Relaxed structures: Im-3m Li(100) on P42/n Nb3Si(100)

9 cells of Li(100) on 2 of Nb3Si(100), with [010] along [010]; the film is strained by −0.4% and −2.1% in the plane and +2.3% along its normal. The learned potential PET-MAD placed the film on the substrate, for up to three pairs of terminations. DFT then relaxed up to 6 Å on each side of the interface, with the rest of the substrate held and the rest of the film rigid, and the same atoms of each slab alone.

The interface (Li63Nb72Si24), relaxed in r2SCAN+rVV10:
159
Lattice="0 10.2065 0 -10.3842 0 0 0 0 40.32" pbc="T T F"
Nb -8.978 5.128 7.299
Nb -3.786 5.128 7.299
Si -6.375 5.225 7.559
Si -1.183 5.225 7.559
Nb -7.689 2.365 8.015
Nb -2.497 2.365 8.015
Nb -10.309 7.729 8.028
Nb -5.117 7.729 8.028
Si -6.549 9.987 8.387
Si -1.357 9.987 8.387
Nb -10.25 3.151 8.61
Nb -5.058 3.151 8.61
Nb -7.719 7.219 8.782
Nb -2.527 7.219 8.782
Nb -9.116 10.125 9.127
Nb -3.924 10.125 9.127
Nb -7.646 4.259 9.806
Nb -2.454 4.259 9.806
Nb -10.281 5.968 9.884
Nb -5.088 5.968 9.884
Nb -6.343 1.455 10.5
Nb -1.151 1.455 10.5
Si -8.898 2.072 10.463
Si -3.706 2.072 10.463
Nb -6.452 8.748 10.791
Nb -1.26 8.748 10.791
Si -9.047 8.114 10.851
Si -3.855 8.114 10.851
Nb -10.22 4.066 11.576
Nb -5.028 4.066 11.576
Nb -7.657 6.013 11.708
Nb -2.465 6.013 11.708
Nb -9.197 0.131 12.149
Nb -4.005 0.131 12.149
Nb -7.713 2.922 12.636
Nb -2.521 2.922 12.636
Si -6.645 0.287 12.794
Si -1.452 0.287 12.794
Nb -10.309 7.043 12.876
Nb -5.117 7.043 12.876
Nb -7.863 8.266 13.618
Nb -2.671 8.266 13.618
Si -6.336 4.817 13.7
Si -1.144 4.817 13.7
Nb -5.267 2.181 13.859
Nb -0.075 2.181 13.859
Nb -8.965 4.937 14.309
Nb -3.773 4.937 14.309
Nb -5.364 9.342 14.809
Nb -0.172 9.342 14.809
Nb -7.961 0.99 14.934
Nb -2.768 0.99 14.934
Si -9.241 7.202 15.512
Si -4.048 7.202 15.512
Nb -6.612 6.593 15.633
Nb -1.42 6.593 15.633
Nb -6.612 3.614 15.965
Nb -1.42 3.614 15.965
Si -9.241 3.005 16.085
Si -4.048 3.005 16.085
Nb -7.964 9.232 16.669
Nb -2.772 9.218 16.664
Nb -5.363 0.853 16.772
Nb -0.171 0.86 16.791
Nb -8.961 5.246 17.301
Nb -3.771 5.255 17.298
Nb -5.262 8.064 17.745
Nb -0.061 8.054 17.756
Si -6.334 5.392 17.889
Si -1.136 5.401 17.883
Nb -7.874 1.948 17.982
Nb -2.69 1.933 17.971
Nb -10.319 3.114 18.728
Nb -5.151 3.093 18.712
Si -1.479 9.924 18.788
Si -6.661 9.954 18.804
Nb -7.717 7.33 18.918
Nb -2.531 7.325 18.94
Nb -9.223 10.104 19.428
Nb -4.037 10.081 19.424
Nb -2.457 4.249 19.841
Nb -7.635 4.237 19.878
Nb -10.199 6.077 20.017
Nb -5.008 6.072 20.017
Nb -1.123 1.452 20.658
Si -3.698 2.106 20.688
Nb -6.307 1.423 20.782
Si -8.882 2.079 20.761
Nb -6.449 8.779 21.074
Nb -1.272 8.775 21.063
Si -9.043 8.185 21.154
Si -3.861 8.166 21.221
Nb -10.376 4.091 21.537
Nb -5.21 4.062 21.557
Nb -7.486 6.143 21.588
Nb -2.299 6.082 21.589
Li -3.824 0.211 22.223
Li -9.348 0.116 22.361
Li -7.668 3.294 22.698
Li -2.472 3.267 22.66
Li -10.264 6.889 22.805
Li -5.035 6.692 22.852
Li -1.666 0.628 23.561
Li -2.734 7.987 23.631
Li -7.226 0.894 23.726
Li -4.795 2.135 23.734
Li -10.171 2.353 23.712
Li -7.894 8.115 23.8
Li -5.229 9.082 23.912
Li -9.223 5.044 24.138
Li -6.782 5.226 24.378
Li -1.359 5.221 24.429
Li -4.085 4.933 24.559
Li -0.39 8.685 24.668
Li -2.367 2.943 25.835
Li -9.217 0.274 25.976
Li -2.905 10.136 25.972
Li -6.135 3.177 26.054
Li -5.859 7.097 26.093
Li -9.359 3.336 26.234
Li -9.325 6.814 26.249
Li -2.586 6.967 26.241
Li -6.017 0.073 26.285
Li -7.702 1.72 27.905
Li -4.24 1.72 27.905
Li -0.779 1.72 27.905
Li -7.702 5.122 27.905
Li -4.24 5.122 27.905
Li -0.779 5.122 27.905
Li -7.702 8.524 27.905
Li -4.24 8.524 27.905
Li -0.779 8.524 27.905
Li -9.433 0.023 29.628
Li -5.972 0.023 29.628
Li -2.51 0.023 29.628
Li -9.433 3.426 29.628
Li -5.972 3.426 29.628
Li -2.51 3.426 29.628
Li -9.433 6.828 29.628
Li -5.972 6.828 29.628
Li -2.51 6.828 29.628
Li -7.701 1.732 31.355
Li -4.24 1.732 31.355
Li -0.778 1.732 31.355
Li -7.701 5.134 31.355
Li -4.24 5.134 31.355
Li -0.778 5.134 31.355
Li -7.701 8.536 31.355
Li -4.24 8.536 31.355
Li -0.778 8.536 31.355
Li -9.432 0.033 33.243
Li -5.971 0.033 33.243
Li -2.509 0.033 33.243
Li -9.432 3.435 33.243
Li -5.971 3.435 33.243
Li -2.509 3.435 33.243
Li -9.432 6.837 33.243
Li -5.971 6.837 33.243
Li -2.509 6.837 33.243

The strained slab of Im-3m Li(100) alone (Li63), relaxed in r2SCAN+rVV10:
63
Lattice="0 10.2065 0 -10.3842 0 0 0 0 24" pbc="T T F"
Li -9.438 0.018 6.662
Li -5.977 0.018 6.662
Li -2.515 0.018 6.662
Li -9.438 3.42 6.662
Li -5.977 3.42 6.662
Li -2.515 3.42 6.662
Li -9.438 6.822 6.662
Li -5.977 6.822 6.662
Li -2.515 6.822 6.662
Li -7.707 1.717 8.55
Li -4.246 1.717 8.55
Li -0.785 1.717 8.55
Li -7.707 5.119 8.55
Li -4.246 5.119 8.55
Li -0.785 5.119 8.55
Li -7.707 8.521 8.55
Li -4.246 8.521 8.55
Li -0.785 8.521 8.55
Li -9.439 0.009 10.278
Li -5.977 0.009 10.278
Li -2.516 0.009 10.278
Li -9.439 3.411 10.278
Li -5.977 3.411 10.278
Li -2.516 3.411 10.278
Li -9.439 6.813 10.278
Li -5.977 6.813 10.278
Li -2.516 6.813 10.278
Li -7.708 1.706 12
Li -4.246 1.706 12
Li -0.785 1.706 12
Li -7.708 5.108 12
Li -4.246 5.108 12
Li -0.785 5.108 12
Li -7.708 8.51 12
Li -4.246 8.51 12
Li -0.785 8.51 12
Li -9.439 0.009 13.723
Li -5.978 0.009 13.723
Li -2.516 0.009 13.723
Li -9.439 3.411 13.723
Li -5.978 3.411 13.723
Li -2.516 3.411 13.723
Li -9.439 6.814 13.723
Li -5.978 6.814 13.723
Li -2.516 6.814 13.723
Li -7.707 1.717 15.45
Li -4.246 1.717 15.45
Li -0.784 1.717 15.45
Li -7.707 5.119 15.45
Li -4.246 5.119 15.45
Li -0.784 5.119 15.45
Li -7.707 8.521 15.45
Li -4.246 8.521 15.45
Li -0.784 8.521 15.45
Li -9.438 0.018 17.338
Li -5.977 0.018 17.338
Li -2.515 0.018 17.338
Li -9.438 3.421 17.338
Li -5.977 3.421 17.338
Li -2.515 3.421 17.338
Li -9.438 6.823 17.338
Li -5.977 6.823 17.338
Li -2.515 6.823 17.338

The interface (Li63Nb72Si24), relaxed in r2SCAN+rVV10:
159
Lattice="0 10.2065 0 -10.3842 0 0 0 0 40.32" pbc="T T F"
Nb -5.397 9.158 7.285
Nb -0.205 9.158 7.285
Nb -7.88 1.026 7.384
Nb -2.688 1.026 7.384
Si -9.013 7.131 7.635
Si -3.821 7.131 7.635
Nb -6.378 6.682 7.833
Nb -1.186 6.682 7.833
Si -9.329 3.021 8.159
Si -4.137 3.021 8.159
Nb -6.716 3.577 8.316
Nb -1.524 3.577 8.316
Nb -7.935 9.243 8.853
Nb -2.743 9.243 8.853
Nb -5.326 0.808 8.976
Nb -0.134 0.808 8.976
Nb -8.963 5.234 9.381
Nb -3.771 5.234 9.381
Nb -5.237 7.991 9.932
Nb -0.045 7.991 9.932
Nb -7.862 1.947 10.15
Nb -2.67 1.947 10.15
Si -6.326 5.416 10.053
Si -1.134 5.416 10.053
Nb -10.318 3.165 10.878
Nb -5.126 3.165 10.878
Si -6.618 9.918 10.991
Si -1.426 9.918 10.991
Nb -7.72 7.284 11.114
Nb -2.528 7.284 11.114
Nb -9.185 10.045 11.591
Nb -3.993 10.045 11.591
Nb -7.622 4.248 12.047
Nb -2.43 4.248 12.047
Nb -10.212 6.093 12.194
Nb -5.02 6.093 12.194
Si -8.932 2.099 12.772
Si -3.74 2.099 12.772
Nb -6.369 1.49 12.893
Nb -1.176 1.49 12.893
Nb -6.369 8.717 13.224
Nb -1.176 8.717 13.224
Si -8.932 8.108 13.345
Si -3.74 8.108 13.345
Nb -10.212 4.114 13.923
Nb -5.02 4.114 13.923
Nb -7.616 5.968 14.048
Nb -2.424 5.968 14.048
Nb -9.208 0.166 14.548
Nb -4.016 0.166 14.548
Nb -7.713 2.922 14.998
Nb -2.521 2.922 14.998
Si -6.645 0.287 15.157
Si -1.452 0.287 15.157
Nb -10.309 7.043 15.239
Nb -5.117 7.043 15.239
Nb -7.863 8.266 15.981
Nb -2.671 8.266 15.981
Si -6.336 4.817 16.063
Si -1.144 4.817 16.063
Nb -5.267 2.181 16.222
Nb -0.075 2.181 16.222
Nb -3.787 4.949 16.726
Nb -8.97 4.965 16.694
Nb -5.361 9.308 17.149
Nb -0.155 9.32 17.147
Nb -7.978 0.993 17.279
Nb -2.786 1 17.288
Si -9.171 7.212 17.947
Nb -6.558 6.567 18.032
Nb -1.379 6.585 18.004
Si -3.982 7.21 17.97
Nb -6.652 3.63 18.317
Nb -1.477 3.636 18.331
Si -9.278 3.033 18.391
Si -4.094 3.007 18.462
Nb -2.733 9.329 19.015
Nb -5.386 0.837 19.105
Nb -0.162 0.858 19.104
Nb -7.903 9.303 19.05
Nb -9.037 5.219 19.703
Nb -3.857 5.218 19.711
Nb -0.104 8.091 20.047
Nb -5.301 8.107 20.074
Nb -7.909 1.981 20.26
Nb -2.684 1.987 20.331
Si -1.235 5.409 20.321
Si -6.415 5.36 20.367
Nb -0.004 2.956 20.867
Nb -5.284 2.743 20.987
Nb -2.679 7.534 21.003
Nb -7.835 7.511 21.081
Si -1.457 9.967 21.31
Si -6.617 10.06 21.402
Nb -4.001 0.03 21.642
Nb -9.227 10.128 21.599
Li -2.372 4.405 22.341
Li -7.768 4.548 22.352
Li -4.952 5.494 22.415
Li -10.315 5.801 22.355
Li -5.118 8.092 22.949
Li -7.492 1.719 23.044
Li -0.505 8.35 23.041
Li -1.222 1.497 23.067
Li -3.616 2.487 23.533
Li -7.556 8.956 23.644
Li -9.599 3.199 24.01
Li -5.559 0.411 24.148
Li -2.788 6.709 24.086
Li -2.613 9.681 24.137
Li -6.009 3.504 24.446
Li -9.085 6.775 24.46
Li -9.647 0.112 24.74
Li -6.283 6.416 24.789
Li -0.951 4.907 25.671
Li -1.146 1.726 26.049
Li -4.11 4.866 26.023
Li -4.448 8.415 26.007
Li -7.682 1.581 26.122
Li -0.87 8.222 26.11
Li -4.237 1.548 26.224
Li -8.013 4.745 26.19
Li -7.738 8.492 26.355
Li -9.541 3.251 27.889
Li -6.08 3.251 27.889
Li -2.618 3.251 27.889
Li -9.541 6.653 27.889
Li -6.08 6.653 27.889
Li -2.618 6.653 27.889
Li -9.541 10.055 27.889
Li -6.08 10.055 27.889
Li -2.618 10.055 27.889
Li -7.811 1.554 29.611
Li -4.35 1.554 29.611
Li -0.888 1.554 29.611
Li -7.811 4.956 29.611
Li -4.35 4.956 29.611
Li -0.888 4.956 29.611
Li -7.811 8.359 29.611
Li -4.35 8.359 29.611
Li -0.888 8.359 29.611
Li -9.54 3.262 31.339
Li -6.079 3.262 31.339
Li -2.618 3.262 31.339
Li -9.54 6.665 31.339
Li -6.079 6.665 31.339
Li -2.618 6.665 31.339
Li -9.54 10.067 31.339
Li -6.079 10.067 31.339
Li -2.618 10.067 31.339
Li -7.81 1.563 33.227
Li -4.349 1.563 33.227
Li -0.887 1.563 33.227
Li -7.81 4.966 33.227
Li -4.349 4.966 33.227
Li -0.887 4.966 33.227
Li -7.81 8.368 33.227
Li -4.349 8.368 33.227
Li -0.887 8.368 33.227

The interface (Li63Nb72Si24), relaxed in r2SCAN+rVV10:
159
Lattice="0 10.2065 0 -10.3842 0 0 0 0 40.32" pbc="T T F"
Nb -7.636 2.009 7.017
Nb -2.444 2.009 7.017
Si -6.551 9.774 7.361
Si -1.359 9.774 7.361
Nb -10.3 3.524 7.538
Nb -5.108 3.524 7.538
Nb -7.572 7.163 7.845
Nb -2.38 7.163 7.845
Nb -9.1 9.966 8.064
Nb -3.908 9.966 8.064
Nb -7.609 4.218 8.614
Nb -2.417 4.218 8.614
Nb -10.273 6.196 8.681
Nb -5.081 6.196 8.681
Nb -6.424 1.449 9.323
Nb -1.232 1.449 9.323
Si -9.007 2.075 9.252
Si -3.814 2.075 9.252
Nb -6.392 8.712 9.766
Nb -1.199 8.712 9.766
Si -8.942 8.094 9.861
Si -3.75 8.094 9.861
Nb -10.221 4.125 10.433
Nb -5.029 4.125 10.433
Nb -7.628 5.949 10.562
Nb -2.436 5.949 10.562
Nb -9.171 0.168 11.01
Nb -3.979 0.168 11.01
Nb -7.724 2.913 11.501
Nb -2.532 2.913 11.501
Si -6.626 0.296 11.662
Si -1.434 0.296 11.662
Nb -10.308 7.037 11.774
Nb -5.116 7.037 11.774
Nb -7.863 8.266 12.491
Nb -2.671 8.266 12.491
Si -6.336 4.817 12.573
Si -1.144 4.817 12.573
Nb -5.267 2.181 12.732
Nb -0.075 2.181 12.732
Nb -8.965 4.937 13.182
Nb -3.773 4.937 13.182
Nb -5.364 9.342 13.682
Nb -0.172 9.342 13.682
Nb -7.961 0.99 13.807
Nb -2.768 0.99 13.807
Si -9.241 7.202 14.385
Si -4.048 7.202 14.385
Nb -6.612 6.593 14.506
Nb -1.42 6.593 14.506
Nb -6.612 3.614 14.838
Nb -1.42 3.614 14.838
Si -9.241 3.005 14.958
Si -4.048 3.005 14.958
Nb -7.961 9.217 15.536
Nb -2.768 9.217 15.536
Nb -5.364 0.865 15.661
Nb -0.172 0.865 15.661
Nb -8.965 5.269 16.161
Nb -3.773 5.269 16.161
Nb -5.261 8.007 16.608
Nb -0.066 8.006 16.614
Nb -7.863 1.906 16.831
Nb -2.67 1.893 16.828
Si -6.323 5.418 16.772
Si -1.127 5.418 16.77
Nb -10.307 3.167 17.55
Nb -5.106 3.179 17.557
Si -6.643 9.862 17.668
Si -1.444 9.867 17.676
Nb -7.729 7.293 17.857
Nb -2.532 7.288 17.864
Nb -9.184 10.006 18.332
Nb -3.996 9.994 18.319
Nb -2.424 4.234 18.712
Nb -7.611 4.26 18.741
Nb -10.21 6.055 18.965
Nb -5.024 6.078 18.961
Si -8.918 2.141 19.427
Si -3.721 2.107 19.424
Nb -6.351 1.471 19.468
Nb -1.146 1.453 19.519
Nb -6.43 8.725 19.994
Nb -1.247 8.703 19.988
Si -8.975 8.079 20.153
Si -3.78 8.092 20.157
Nb -10.34 4.015 20.603
Nb -5.069 4.004 20.633
Nb -7.48 5.919 20.708
Nb -2.363 5.87 20.654
Nb -9.12 0.31 21.16
Nb -3.905 0.285 21.198
Nb -7.531 3.018 21.494
Nb -2.427 2.985 21.54
Si -1.365 0.327 21.911
Si -6.568 0.417 21.855
Li -10.238 6.946 21.937
Li -5.046 6.978 21.919
Li -7.817 8.288 22.589
Li -2.512 8.1 22.718
Li -0.005 2.202 22.937
Li -5.026 2.112 23.054
Li -8.997 4.758 23.191
Li -4.223 4.863 23.347
Li -1.423 5.237 23.45
Li -5.452 9.351 23.718
Li -7.934 0.922 23.903
Li -10.33 9.576 23.902
Li -2.787 0.387 24.043
Li -6.733 6.134 23.981
Li -6.745 3.37 24.656
Li -2.66 2.985 24.814
Li -9.685 6.805 24.977
Li -9.846 3.244 25.251
Li -4.513 7.773 25.86
Li -7.723 8.529 25.955
Li -4.851 1.2 26.128
Li -1.556 8.199 26.094
Li -4.646 4.735 26.342
Li -1.044 1.145 26.385
Li -1.308 4.992 26.424
Li -8.04 4.958 26.534
Li -8.09 1.382 26.596
Li -9.836 3.075 28.158
Li -6.375 3.075 28.158
Li -2.914 3.075 28.158
Li -9.836 6.477 28.158
Li -6.375 6.477 28.158
Li -2.914 6.477 28.158
Li -9.836 9.879 28.158
Li -6.375 9.879 28.158
Li -2.914 9.879 28.158
Li -8.106 1.378 29.881
Li -4.645 1.378 29.881
Li -1.184 1.378 29.881
Li -8.106 4.78 29.881
Li -4.645 4.78 29.881
Li -1.184 4.78 29.881
Li -8.106 8.183 29.881
Li -4.645 8.183 29.881
Li -1.184 8.183 29.881
Li -9.836 3.086 31.608
Li -6.374 3.086 31.608
Li -2.913 3.086 31.608
Li -9.836 6.488 31.608
Li -6.374 6.488 31.608
Li -2.913 6.488 31.608
Li -9.836 9.891 31.608
Li -6.374 9.891 31.608
Li -2.913 9.891 31.608
Li -8.105 1.388 33.496
Li -4.644 1.388 33.496
Li -1.182 1.388 33.496
Li -8.105 4.79 33.496
Li -4.644 4.79 33.496
Li -1.182 4.79 33.496
Li -8.105 8.192 33.496
Li -4.644 8.192 33.496
Li -1.182 8.192 33.496
